Relaxed structures from a DFT study of the midpoint of the slip by 1/6[11-2] on (111) in a random fcc Cu0.917Zn0.083 alloy

They can include metastable forms and reference structures, such as a clean host or a free molecule. Learned potentials proposed many of the starting structures, and made any amorphous part.

The alloy (Cu66Zn6), relaxed in r2SCAN with the slip held at 50% of its length:
72
Lattice="7.6203 -4.3996 0 0 8.7992 0 -0.635 0.3666 12.4962" pbc="T T T"
Cu 4.442 -1.104 1.164
Cu 6.995 -1.113 1.189
Cu 0.635 1.096 1.199
Cu 3.159 1.114 1.204
Zn 5.709 1.105 1.181
Cu 1.901 3.304 1.196
Cu 4.433 3.317 1.193
Cu 6.988 3.3 1.196
Cu 0.64 5.495 1.193
Cu 3.159 5.496 1.167
Cu 5.726 5.488 1.174
Cu 1.896 7.692 1.202
Zn 4.427 6.217 3.229
Cu 6.997 -2.574 3.253
Cu 0.637 -0.368 3.263
Cu 3.173 -0.36 3.258
Cu 5.72 -0.361 3.265
Cu 1.902 1.833 3.263
Cu 4.438 1.838 3.276
Cu 6.989 1.838 3.275
Cu 0.632 4.035 3.262
Cu 3.16 4.02 3.266
Cu 5.718 4.018 3.261
Cu 1.89 6.23 3.267
Cu 1.92 0.361 5.314
Cu 4.447 0.376 5.338
Cu 6.999 0.385 5.338
Cu 0.655 2.578 5.319
Cu 3.176 2.565 5.337
Cu 5.714 2.563 5.338
Cu 4.44 4.749 5.341
Cu 6.987 4.748 5.321
Cu 1.908 4.772 5.337
Cu 0.64 6.969 5.337
Cu 3.17 6.967 5.341
Zn 5.737 -1.826 5.364
Cu 4.445 -1.097 7.42
Cu 7.001 -1.077 7.424
Zn 0.658 1.09 7.38
Cu 3.193 1.1 7.405
Cu 5.719 1.101 7.409
Cu 1.919 3.317 7.405
Cu 4.445 3.295 7.409
Cu 6.978 3.283 7.405
Cu 0.641 5.505 7.409
Cu 3.178 5.5 7.411
Cu 5.704 5.483 7.419
Cu 1.914 7.687 7.406
Zn 6.965 -2.553 9.518
Cu 3.173 -0.367 9.468
Cu 5.708 -0.352 9.48
Cu 1.918 1.849 9.48
Cu 4.447 1.837 9.474
Cu 6.985 1.829 9.478
Cu 0.647 4.049 9.488
Cu 3.178 4.038 9.479
Cu 5.705 4.02 9.483
Cu 1.904 6.231 9.478
Cu 4.429 6.234 9.483
Cu 0.627 8.413 9.48
Cu 4.453 0.367 11.529
Cu 5.723 2.571 11.54
Cu 3.174 6.954 11.542
Cu 5.694 -1.821 11.572
Zn 1.903 0.365 11.564
Cu 6.987 0.366 11.553
Cu 0.633 2.583 11.579
Cu 3.183 2.58 11.555
Cu 1.906 4.762 11.552
Cu 4.439 4.767 11.552
Cu 6.967 4.761 11.575
Cu 0.631 6.951 11.558

The alloy (Cu66Zn6), relaxed in r2SCAN with the slip held at 50% of its length:
72
Lattice="7.6203 -4.3996 0 0 8.7992 0 0 -0.7333 12.4961" pbc="T T T"
Cu 6.356 -3.665 1.099
Cu 2.535 -1.478 1.126
Cu 5.066 -1.476 1.115
Cu 1.268 0.737 1.129
Cu 3.805 0.741 1.136
Zn 6.348 0.734 1.127
Cu 0.003 2.919 1.119
Cu 2.538 2.934 1.118
Cu 5.073 2.95 1.113
Cu 1.273 5.124 1.115
Cu 3.792 5.132 1.085
Cu 0.007 7.34 1.119
Cu 3.805 -1.455 3.245
Cu 6.354 -1.453 3.246
Cu 0.006 0.728 3.235
Cu 2.535 0.732 3.249
Cu 1.269 2.936 3.243
Cu 3.796 2.911 3.249
Cu 6.353 2.915 3.246
Cu 2.529 5.135 3.242
Zn 5.06 5.115 3.207
Cu 1.271 7.335 3.246
Cu 5.073 0.731 3.271
Cu 0.01 5.135 3.264
Zn 6.371 -2.925 5.344
Cu 2.555 -0.739 5.302
Cu 5.081 -0.726 5.326
Cu 1.289 1.478 5.305
Cu 3.811 1.465 5.326
Cu 6.35 1.462 5.327
Cu 5.075 3.647 5.324
Cu 0.015 3.686 5.324
Cu 2.543 3.673 5.32
Cu 1.276 5.871 5.322
Cu 3.805 5.866 5.323
Cu 0.002 8.048 5.306
Cu 5.079 -2.198 7.404
Zn 1.292 -0.01 7.362
Cu 3.829 0 7.391
Cu 6.354 0 7.395
Cu 0.014 2.223 7.405
Cu 2.554 2.218 7.388
Cu 5.081 2.194 7.395
Cu 7.614 2.183 7.39
Cu 1.276 4.407 7.394
Cu 3.814 4.399 7.393
Cu 6.338 4.384 7.401
Cu 2.551 6.588 7.39
Zn 7.6 -3.654 9.498
Cu 3.81 -1.467 9.457
Cu 6.34 -1.451 9.469
Cu 2.554 0.749 9.462
Cu 5.081 0.736 9.465
Cu 7.618 0.729 9.465
Cu 1.281 2.95 9.47
Cu 3.814 2.938 9.463
Cu 6.341 2.92 9.468
Cu 2.54 5.132 9.462
Cu 5.063 5.136 9.47
Cu 1.264 7.313 9.463
Zn 2.538 -0.733 11.545
Cu 5.081 -0.732 11.531
Cu 3.818 1.483 11.54
Cu 6.349 1.471 11.532
Cu 0.002 3.662 11.532
Cu 2.54 3.665 11.531
Cu 5.079 3.671 11.532
Cu 1.263 5.848 11.537
Cu 3.807 5.859 11.533
Cu 6.335 -2.923 11.556
Cu 1.272 1.481 11.554
Cu 7.608 3.657 11.551

The alloy (Cu66Zn6), relaxed in r2SCAN with the slip held at 50% of its length:
72
Lattice="7.6203 -4.3996 0 0 8.7992 0 0.635 0.3666 12.4945" pbc="T T T"
Cu 5.066 -1.469 1.092
Cu 7.62 -1.477 1.103
Cu 1.265 0.735 1.112
Cu 3.802 0.742 1.111
Zn 6.349 0.739 1.1
Cu 2.538 2.933 1.104
Cu 5.075 2.946 1.102
Cu 7.627 2.94 1.105
Cu 1.277 5.127 1.099
Cu 3.798 5.124 1.089
Cu 6.352 5.129 1.095
Cu 2.535 7.321 1.107
Cu 7.631 -2.94 3.165
Cu 3.802 -0.729 3.169
Cu 6.347 -0.727 3.176
Cu 2.536 1.465 3.17
Cu 5.073 1.471 3.191
Cu 7.627 1.474 3.186
Cu 3.796 3.65 3.18
Cu 1.267 3.668 3.169
Cu 6.358 3.655 3.178
Cu 2.523 5.861 3.176
Zn 5.065 5.852 3.168
Cu 1.277 8.065 3.171
Cu 4.439 -1.827 5.313
Zn 7.004 -1.829 5.315
Cu 0.634 0.347 5.287
Cu 3.192 0.363 5.281
Cu 5.719 0.375 5.31
Cu 1.929 2.579 5.286
Cu 4.449 2.566 5.311
Cu 6.981 2.561 5.309
Cu 5.711 4.746 5.319
Cu 0.651 4.784 5.305
Cu 3.178 4.772 5.307
Cu 1.906 6.969 5.302
Zn 1.928 1.09 7.343
Cu 6.975 -3.314 7.385
Cu 3.183 -1.112 7.374
Cu 5.716 -1.098 7.387
Cu 4.463 1.098 7.377
Cu 6.99 1.101 7.379
Cu 0.648 3.323 7.385
Cu 3.19 3.317 7.375
Cu 5.715 3.293 7.384
Cu 1.911 5.506 7.378
Cu 4.448 5.5 7.382
Cu 0.628 7.683 7.373
Cu 1.898 -0.386 9.444
Cu 4.444 -0.37 9.439
Cu 6.976 -0.352 9.45
Cu 3.189 1.849 9.446
Cu 5.716 1.835 9.447
Cu 0.632 6.229 9.447
Cu 3.173 6.232 9.448
Cu 5.699 -2.564 9.452
Zn 0.616 1.847 9.481
Cu 1.917 4.05 9.453
Cu 4.449 4.039 9.451
Cu 6.976 4.021 9.453
Cu 4.442 -1.844 11.52
Cu 6.97 -1.826 11.54
Cu 0.623 0.359 11.537
Zn 3.172 0.367 11.525
Cu 5.716 0.367 11.509
Cu 1.907 2.582 11.541
Cu 4.454 2.583 11.524
Cu 6.984 2.573 11.513
Cu 0.638 4.761 11.513
Cu 3.176 4.766 11.521
Cu 5.714 4.771 11.523
Cu 1.896 6.949 11.522

The alloy (Cu66Zn6), relaxed in r2SCAN with the slip held at 50% of its length:
72
Lattice="7.6203 -4.3996 0 0 8.7992 0 -0.635 0.3666 12.4959" pbc="T T T"
Cu 5.066 -1.466 1.077
Cu 1.265 0.734 1.1
Cu 3.802 0.742 1.098
Zn 6.349 0.737 1.085
Cu 0 2.923 1.089
Cu 2.536 2.932 1.088
Cu 5.074 2.945 1.083
Cu 1.278 5.127 1.083
Cu 3.797 5.124 1.066
Cu 6.353 5.13 1.075
Cu 0.008 7.339 1.088
Cu 2.538 7.323 1.095
Zn 5.059 5.852 3.134
Cu 1.275 -0.737 3.156
Cu 3.802 -0.723 3.164
Cu 6.352 -0.727 3.169
Cu 0.009 1.46 3.153
Cu 2.54 1.465 3.156
Cu 5.074 1.471 3.172
Cu 1.268 3.669 3.153
Cu 3.797 3.651 3.155
Cu 6.353 3.65 3.151
Cu 0.007 5.87 3.168
Cu 2.525 5.862 3.159
Cu 2.542 0.002 5.227
Cu 5.073 0.015 5.243
Cu 1.299 2.21 5.205
Cu 3.815 2.203 5.233
Cu 6.353 2.193 5.231
Cu 0.014 4.412 5.237
Cu 2.549 4.404 5.228
Cu 5.082 4.383 5.239
Cu 1.274 6.596 5.232
Cu 3.795 6.605 5.245
Cu 0.008 8.773 5.207
Zn 6.368 -2.191 5.268
Zn 0.667 1.084 7.327
Cu 4.454 -1.102 7.368
Cu 6.989 -1.068 7.385
Cu 3.202 1.096 7.356
Cu 5.718 1.108 7.365
Cu 1.914 3.312 7.353
Cu 4.443 3.296 7.366
Cu 6.98 3.289 7.353
Cu 0.639 5.507 7.365
Cu 3.173 5.495 7.365
Cu 5.692 5.488 7.378
Cu 1.923 7.68 7.355
Cu 3.176 -0.369 9.421
Cu 5.705 -0.349 9.44
Cu 1.921 1.848 9.428
Cu 4.445 1.837 9.433
Cu 6.982 1.831 9.433
Cu 0.648 4.05 9.442
Cu 3.178 4.038 9.435
Cu 5.706 4.02 9.439
Cu 1.903 6.231 9.435
Cu 4.426 6.236 9.44
Cu 0.63 8.412 9.427
Zn 6.967 -2.554 9.465
Cu 5.699 -1.825 11.523
Zn 1.902 0.366 11.51
Cu 4.444 0.37 11.494
Cu 6.989 0.362 11.5
Cu 0.636 2.58 11.525
Cu 3.183 2.583 11.508
Cu 5.715 2.572 11.498
Cu 1.907 4.765 11.505
Cu 4.444 4.77 11.505
Cu 6.974 4.758 11.521
Cu 0.627 6.949 11.507
Cu 3.172 6.957 11.504

The alloy (Cu66Zn6), relaxed in r2SCAN with the slip held at 50% of its length:
72
Lattice="7.6203 -4.3996 0 0 8.7992 0 0 -0.7333 12.4974" pbc="T T T"
Cu 3.796 5.123 1.05
Cu 6.354 -3.67 1.058
Cu 2.536 -1.476 1.08
Cu 5.067 -1.467 1.057
Cu 1.264 0.733 1.081
Cu 3.8 0.744 1.08
Zn 6.349 0.738 1.068
Cu 0.001 2.923 1.072
Cu 2.536 2.932 1.073
Cu 5.074 2.946 1.067
Cu 1.277 5.126 1.068
Cu 0.007 7.337 1.072
Zn 5.061 -2.95 3.114
Cu 1.273 -0.734 3.143
Cu 3.805 -0.725 3.141
Cu 6.354 -0.728 3.149
Cu 0.011 1.46 3.139
Cu 2.537 1.466 3.142
Cu 1.268 3.668 3.141
Cu 3.796 3.651 3.143
Cu 6.354 3.652 3.139
Cu 2.524 5.863 3.145
Cu 5.073 1.471 3.157
Cu 0.006 5.871 3.155
Cu 3.804 -2.199 5.221
Zn 6.372 -2.193 5.249
Cu 0.002 -0.019 5.202
Cu 2.553 -0.005 5.196
Cu 5.081 0.01 5.218
Cu 1.29 2.215 5.201
Cu 3.81 2.198 5.216
Cu 6.349 2.195 5.217
Cu 0.014 4.418 5.219
Cu 2.545 4.405 5.216
Cu 5.075 4.38 5.222
Cu 1.276 6.602 5.217
Cu 6.341 -3.683 7.302
Cu 2.549 -1.478 7.286
Cu 5.078 -1.462 7.302
Zn 1.291 0.733 7.256
Cu 3.826 0.73 7.284
Cu 6.353 0.732 7.291
Cu 5.081 2.923 7.289
Cu 7.615 2.912 7.282
Cu 0.013 2.96 7.308
Cu 2.555 2.951 7.288
Cu 1.278 5.137 7.291
Cu 3.815 5.133 7.292
Cu 3.81 -1.47 9.411
Cu 6.342 -1.451 9.423
Cu 2.553 0.746 9.416
Cu 5.079 0.738 9.414
Cu 7.617 0.731 9.413
Cu 3.813 2.941 9.42
Cu 6.34 2.925 9.417
Cu 1.282 2.95 9.428
Cu 2.54 5.133 9.417
Cu 5.064 5.138 9.425
Cu 1.265 7.31 9.412
Zn 7.603 -3.661 9.455
Cu 6.336 -2.925 11.509
Zn 2.537 -0.734 11.496
Cu 5.08 -0.729 11.48
Cu 1.272 1.481 11.512
Cu 3.818 1.484 11.494
Cu 6.349 1.473 11.481
Cu 0.003 3.663 11.484
Cu 2.541 3.665 11.491
Cu 5.08 3.671 11.492
Cu 7.608 3.655 11.507
Cu 1.262 5.849 11.493
Cu 3.807 5.856 11.491

The alloy (Cu66Zn6), relaxed in r2SCAN with the slip held at 50% of its length:
72
Lattice="7.6203 -4.3996 0 0 8.7992 0 0.635 0.3666 12.4962" pbc="T T T"
Cu 5.067 -1.467 1.045
Cu 3.794 5.122 1.032
Cu 6.353 5.128 1.046
Cu 7.623 -1.476 1.06
Cu 1.266 0.735 1.066
Cu 3.803 0.744 1.065
Zn 6.35 0.738 1.055
Cu 2.535 2.931 1.053
Cu 5.073 2.946 1.051
Cu 7.628 2.938 1.06
Cu 1.278 5.126 1.055
Cu 2.537 7.324 1.064
Cu 7.631 -2.941 3.122
Cu 3.805 -0.723 3.125
Cu 6.354 -0.729 3.136
Cu 2.538 1.466 3.125
Cu 5.075 1.472 3.141
Cu 7.627 1.471 3.14
Cu 1.268 3.667 3.125
Cu 3.795 3.651 3.125
Cu 6.352 3.651 3.124
Zn 5.06 5.849 3.099
Cu 2.525 5.864 3.128
Cu 1.273 8.066 3.126
Zn 6.372 -2.194 5.234
Cu 2.553 -0.005 5.182
Cu 5.081 0.01 5.205
Cu 7.635 0.019 5.206
Cu 1.29 2.211 5.186
Cu 3.811 2.198 5.201
Cu 6.35 2.195 5.204
Cu 2.543 4.405 5.2
Cu 5.075 4.381 5.206
Cu 7.622 4.38 5.188
Cu 1.276 6.603 5.202
Cu 3.805 6.603 5.206
Zn 1.291 0.723 7.247
Cu 5.08 -1.462 7.287
Cu 7.636 -1.444 7.29
Cu 3.828 0.733 7.269
Cu 6.355 0.733 7.277
Cu 5.081 2.926 7.271
Cu 7.615 2.916 7.271
Cu 2.554 2.95 7.267
Cu 1.277 5.14 7.274
Cu 3.812 5.135 7.272
Cu 6.337 5.115 7.285
Cu 2.55 7.321 7.272
Cu 3.808 -0.735 9.337
Cu 2.552 1.482 9.34
Cu 5.083 1.469 9.34
Cu 7.62 1.463 9.347
Cu 3.815 3.671 9.339
Cu 6.337 3.651 9.348
Cu 2.539 5.869 9.345
Cu 5.058 5.866 9.347
Zn 7.597 -2.924 9.386
Cu 6.346 -0.721 9.352
Cu 1.287 3.686 9.35
Cu 1.264 8.051 9.353
Cu 4.442 -1.843 11.473
Cu 6.976 -1.819 11.501
Cu 0.629 0.359 11.497
Zn 3.174 0.366 11.478
Cu 5.717 0.371 11.465
Cu 1.899 2.574 11.485
Cu 4.451 2.582 11.471
Cu 6.986 2.575 11.468
Cu 0.639 4.764 11.471
Cu 3.17 4.761 11.466
Cu 5.713 4.771 11.472
Cu 1.897 6.948 11.481

The alloy (Cu66Zn6), relaxed in r2SCAN with the slip held at 50% of its length:
72
Lattice="7.6176 -4.398 0 0 8.7961 0 -0.6348 0.3665 12.4919" pbc="T T T"
Cu 5.711 -3.294 1.193
Cu 1.912 -1.084 1.183
Cu 4.446 -1.106 1.194
Cu 6.977 -1.11 1.182
Cu 0.63 1.103 1.177
Cu 3.185 1.091 1.176
Cu 5.699 1.09 1.215
Cu 1.917 3.295 1.165
Cu 4.451 3.299 1.192
Cu 6.98 3.327 1.22
Zn 0.641 5.5 1.188
Cu 3.19 5.501 1.18
Cu 3.186 4.045 3.245
Cu 4.445 -2.563 3.262
Cu 6.969 -2.572 3.263
Cu 3.185 -0.373 3.257
Cu 5.715 -0.375 3.266
Zn 1.906 1.831 3.251
Cu 4.455 1.834 3.261
Cu 6.975 1.835 3.278
Cu 0.621 4.028 3.259
Cu 5.709 4.034 3.271
Cu 1.913 6.247 3.26
Cu 0.628 8.422 3.265
Cu 3.181 -1.822 5.335
Cu 5.714 -1.835 5.334
Cu 1.889 0.348 5.322
Cu 4.452 0.361 5.317
Cu 6.971 0.362 5.336
Cu 0.62 2.552 5.345
Cu 3.186 2.569 5.324
Cu 5.71 2.567 5.333
Zn 1.903 4.768 5.337
Cu 4.454 4.772 5.332
Cu 6.975 4.759 5.337
Cu 0.622 6.967 5.338
Cu 5.711 -3.294 7.405
Cu 4.449 -1.112 7.404
Cu 6.979 -1.1 7.41
Cu 0.612 1.092 7.409
Zn 3.147 1.081 7.37
Cu 5.722 1.096 7.396
Cu 1.895 3.299 7.419
Cu 4.446 3.314 7.4
Cu 6.975 3.297 7.405
Cu 0.627 5.496 7.419
Cu 3.18 5.502 7.418
Cu 1.889 7.676 7.408
Cu 4.447 -2.564 9.48
Cu 6.98 -2.562 9.476
Cu 0.634 -0.365 9.473
Cu 3.167 -0.385 9.482
Cu 5.717 -0.379 9.476
Cu 1.886 1.832 9.486
Zn 4.441 1.832 9.482
Cu 6.997 1.831 9.474
Cu 0.636 4.03 9.476
Cu 3.169 4.044 9.48
Cu 5.719 4.05 9.474
Cu 1.91 6.227 9.476
Cu 6.995 -4.021 11.55
Cu 5.716 -1.837 11.55
Cu 6.994 0.348 11.538
Cu 1.909 0.37 11.547
Cu 0.632 2.565 11.544
Cu 1.909 4.77 11.54
Cu 0.667 6.971 11.534
Cu 3.185 -1.83 11.551
Cu 4.444 0.356 11.567
Cu 3.155 2.577 11.562
Zn 5.734 2.582 11.593
Cu 4.438 4.781 11.555

The alloy (Cu66Zn6), relaxed in r2SCAN with the slip held at 50% of its length:
72
Lattice="7.6176 -4.398 0 0 8.7961 0 0 -0.733 12.4916" pbc="T T T"
Cu 6.346 -3.664 1.112
Cu 2.552 -1.451 1.115
Cu 5.081 -1.475 1.114
Cu 7.609 -1.482 1.107
Cu 1.268 0.741 1.097
Cu 3.823 0.736 1.104
Cu 6.343 0.717 1.134
Cu 2.545 2.926 1.111
Cu 5.078 2.939 1.131
Zn 1.27 5.134 1.123
Cu 3.819 5.131 1.119
Cu 0.007 7.359 1.138
Cu 7.606 -3.671 3.239
Cu 3.82 -1.474 3.243
Cu 6.349 -1.469 3.239
Zn 2.539 0.73 3.232
Cu 5.086 0.736 3.245
Cu 1.254 2.936 3.237
Cu 3.819 2.947 3.238
Cu 5.084 5.134 3.244
Cu 7.608 0.733 3.266
Cu 6.346 2.931 3.253
Cu 2.548 5.144 3.253
Cu 1.263 7.316 3.254
Cu 6.349 -2.933 5.316
Cu 2.523 -0.753 5.307
Cu 5.088 -0.738 5.302
Cu 7.604 -0.738 5.32
Cu 1.255 1.454 5.326
Cu 3.82 1.468 5.31
Cu 6.345 1.468 5.32
Zn 2.537 3.667 5.324
Cu 5.09 3.674 5.319
Cu 7.609 3.661 5.321
Cu 1.256 5.867 5.328
Cu 3.817 5.875 5.322
Cu 5.084 -2.21 7.388
Cu 7.615 -2.201 7.392
Cu 1.247 -0.008 7.39
Zn 3.781 -0.019 7.354
Cu 6.358 -0.003 7.38
Cu 2.528 2.199 7.402
Cu 5.081 2.215 7.381
Cu 7.61 2.198 7.39
Cu 1.261 4.395 7.402
Cu 3.813 4.403 7.403
Cu 6.347 4.404 7.389
Cu 2.524 6.575 7.395
Cu 3.801 -1.486 9.469
Cu 6.354 -1.479 9.459
Cu 0 0.737 9.461
Cu 2.521 0.732 9.472
Zn 5.077 0.731 9.463
Cu 1.27 2.932 9.464
Cu 3.803 2.943 9.464
Cu 6.354 2.95 9.455
Cu 0.016 5.131 9.46
Cu 2.54 5.126 9.466
Cu 5.08 5.132 9.465
Cu 1.269 7.332 9.46
Cu 6.349 -2.935 11.53
Cu 5.079 -0.751 11.543
Cu 2.545 -0.728 11.533
Cu 1.271 1.472 11.531
Cu 3.8 1.472 11.542
Cu 0.004 3.652 11.526
Cu 2.546 3.665 11.527
Cu 5.076 3.677 11.535
Cu 1.292 5.878 11.528
Cu 3.813 5.861 11.536
Cu 0.012 8.082 11.529
Zn 6.373 1.481 11.574

The alloy (Cu66Zn6), relaxed in r2SCAN with the slip held at 50% of its length:
72
Lattice="7.6176 -4.398 0 0 8.7961 0 0.6348 0.3665 12.4924" pbc="T T T"
Cu 5.084 -1.472 1.098
Cu 7.611 -1.482 1.097
Cu 1.267 0.734 1.09
Cu 3.819 0.733 1.09
Cu 6.341 0.72 1.117
Cu 2.543 2.934 1.086
Cu 5.076 2.938 1.113
Cu 7.627 2.952 1.125
Zn 1.271 5.135 1.102
Cu 3.82 5.138 1.094
Cu 6.348 5.128 1.101
Cu 2.553 7.348 1.094
Cu 7.602 -2.94 3.175
Cu 3.824 -0.738 3.163
Cu 6.349 -0.742 3.174
Zn 2.54 1.468 3.168
Cu 5.092 1.467 3.169
Cu 7.608 1.468 3.192
Cu 1.255 3.662 3.183
Cu 3.814 3.677 3.156
Cu 6.346 3.665 3.181
Cu 2.543 5.88 3.171
Cu 5.081 5.866 3.168
Cu 1.27 8.058 3.181
Cu 4.45 -1.821 5.3
Cu 6.985 -1.833 5.304
Cu 3.156 0.345 5.29
Cu 0.624 0.361 5.309
Cu 5.723 0.363 5.284
Cu 1.894 2.555 5.32
Cu 4.453 2.568 5.285
Cu 6.979 2.567 5.303
Cu 0.622 4.76 5.309
Zn 3.175 4.768 5.304
Cu 5.727 4.774 5.301
Cu 1.888 6.963 5.309
Zn 4.416 1.081 7.335
Cu 6.981 -3.293 7.376
Cu 3.158 -1.12 7.378
Cu 5.718 -1.111 7.373
Cu 1.882 1.091 7.38
Cu 6.991 1.095 7.366
Cu 0.632 3.296 7.381
Cu 3.165 3.3 7.387
Cu 5.715 3.314 7.365
Cu 1.897 5.495 7.386
Cu 4.451 5.504 7.386
Cu 0.627 7.695 7.377
Cu 5.715 -2.564 9.45
Cu 1.903 -0.365 9.446
Cu 6.988 -0.38 9.444
Cu 0.633 1.836 9.448
Zn 5.712 1.831 9.446
Cu 1.904 4.03 9.448
Cu 4.439 4.044 9.446
Cu 6.989 4.05 9.442
Cu 0.651 6.229 9.442
Cu 3.176 6.227 9.447
Cu 4.435 -0.384 9.452
Cu 3.156 1.833 9.455
Cu 4.449 -1.833 11.518
Cu 6.984 -1.836 11.52
Cu 5.713 0.35 11.529
Cu 0.647 0.384 11.52
Cu 3.179 0.373 11.519
Cu 1.904 2.569 11.518
Cu 4.435 2.573 11.527
Cu 0.638 4.749 11.511
Cu 3.181 4.766 11.507
Cu 5.711 4.777 11.522
Cu 1.928 6.976 11.511
Zn 7.01 2.58 11.559

The alloy (Cu66Zn6), relaxed in r2SCAN with the slip held at 50% of its length:
72
Lattice="7.6176 -4.398 0 0 8.7961 0 -0.6348 0.3665 12.4913" pbc="T T T"
Cu 5.084 -1.472 1.085
Cu 2.552 -1.448 1.08
Cu 1.269 0.734 1.073
Cu 3.82 0.731 1.075
Cu 6.34 0.72 1.104
Cu -0.007 2.917 1.083
Cu 2.543 2.935 1.073
Cu 5.075 2.936 1.099
Zn 1.272 5.136 1.087
Cu 3.821 5.138 1.083
Cu 6.349 5.129 1.087
Cu 0.006 7.349 1.107
Cu 3.822 -0.742 3.148
Cu 3.818 3.68 3.147
Cu 5.083 -2.93 3.154
Cu 6.347 -0.74 3.162
Cu -0.014 1.46 3.159
Zn 2.539 1.465 3.151
Cu 5.093 1.465 3.157
Cu 1.252 3.664 3.164
Cu 6.347 3.666 3.16
Cu -0.008 5.867 3.174
Cu 2.546 5.88 3.16
Cu 1.263 8.055 3.155
Cu 3.816 -2.196 5.232
Cu 6.345 -2.198 5.233
Cu 2.533 -0.029 5.209
Cu 5.076 -0.004 5.222
Cu 1.252 2.19 5.249
Cu 3.832 2.197 5.215
Cu 6.345 2.205 5.229
Cu -0.024 4.4 5.24
Zn 2.536 4.4 5.244
Cu 5.095 4.404 5.224
Cu 1.254 6.603 5.233
Cu -0.003 8.795 5.232
Zn 3.141 1.086 7.314
Cu 5.73 1.09 7.341
Cu 4.447 3.31 7.348
Cu 4.45 -1.111 7.358
Cu 6.983 -1.106 7.363
Cu 0.605 1.092 7.369
Cu 1.888 3.304 7.381
Cu 6.978 3.294 7.355
Cu 0.635 5.494 7.364
Cu 3.176 5.507 7.378
Cu 5.708 5.5 7.358
Cu 1.891 7.682 7.36
Cu 4.446 -2.565 9.437
Cu 6.979 -2.562 9.436
Cu 0.633 -0.366 9.431
Cu 3.166 -0.384 9.435
Cu 5.719 -0.38 9.428
Cu 1.885 1.833 9.44
Zn 4.444 1.829 9.426
Cu 7 1.83 9.423
Cu 0.633 4.033 9.435
Cu 3.171 4.043 9.435
Cu 5.72 4.049 9.425
Cu 1.906 6.229 9.433
Cu 6.995 -4.014 11.503
Cu 3.18 -1.833 11.504
Cu 5.714 -1.835 11.504
Cu 4.444 0.349 11.511
Cu 1.909 0.372 11.501
Cu 6.986 0.353 11.495
Cu 0.635 2.57 11.502
Cu 3.165 2.57 11.511
Zn 5.738 2.579 11.539
Cu 1.912 4.767 11.49
Cu 4.443 4.776 11.508
Cu 0.657 6.977 11.494

The alloy (Cu66Zn6), relaxed in r2SCAN with the slip held at 50% of its length:
72
Lattice="7.6176 -4.398 0 0 8.7961 0 0 -0.733 12.4921" pbc="T T T"
Cu 6.348 -3.669 1.073
Cu 5.083 -1.473 1.07
Cu 7.611 -1.482 1.066
Cu 2.552 -1.447 1.064
Cu 1.269 0.735 1.057
Cu 3.82 0.732 1.057
Cu 6.339 0.72 1.088
Cu 2.545 2.935 1.054
Cu 5.074 2.937 1.082
Zn 1.272 5.137 1.068
Cu 3.821 5.138 1.065
Cu 0.007 7.349 1.091
Cu 5.081 -2.93 3.142
Cu 7.604 -2.94 3.144
Cu 1.262 -0.741 3.144
Cu 3.821 -0.739 3.136
Cu 6.348 -0.742 3.144
Zn 2.541 1.465 3.133
Cu 5.091 1.467 3.144
Cu 1.254 3.663 3.144
Cu 3.819 3.681 3.132
Cu 6.346 3.665 3.148
Cu 2.546 5.881 3.142
Cu 7.608 1.468 3.158
Cu 7.609 -4.403 5.217
Cu 3.817 -2.189 5.216
Cu 6.349 -2.203 5.217
Cu 2.523 -0.02 5.202
Cu 5.086 -0.006 5.198
Cu 7.604 -0.005 5.216
Cu 1.254 2.185 5.226
Cu 3.821 2.205 5.205
Cu 6.346 2.202 5.216
Zn 2.537 4.403 5.221
Cu 5.091 4.405 5.214
Cu 1.256 6.6 5.216
Zn 3.78 0.727 7.244
Cu 6.348 -3.666 7.293
Cu 2.527 -1.49 7.287
Cu 5.083 -1.479 7.286
Cu 7.613 -1.469 7.292
Cu 1.248 0.722 7.289
Cu 6.355 0.734 7.274
Cu 2.526 2.934 7.299
Cu 5.081 2.946 7.283
Cu 7.613 2.929 7.285
Cu 1.259 5.131 7.297
Cu 3.815 5.133 7.303
Cu 3.799 -1.486 9.42
Cu 6.354 -1.487 9.418
Cu 0.001 0.738 9.42
Cu 2.526 0.736 9.419
Zn 5.079 0.717 9.415
Cu 1.269 2.936 9.417
Cu 3.806 2.949 9.415
Cu 6.354 2.952 9.411
Cu 0.011 5.128 9.412
Cu 2.538 5.132 9.413
Cu 5.08 5.133 9.422
Cu 1.266 7.336 9.412
Cu 6.349 -2.938 11.493
Cu 5.079 -0.753 11.498
Cu 2.543 -0.725 11.485
Cu 1.272 1.471 11.486
Cu 3.8 1.472 11.493
Zn 6.373 1.481 11.526
Cu 0.003 3.65 11.483
Cu 2.547 3.668 11.474
Cu 5.076 3.677 11.491
Cu 1.292 5.878 11.479
Cu 3.813 5.864 11.49
Cu 0.013 8.082 11.489
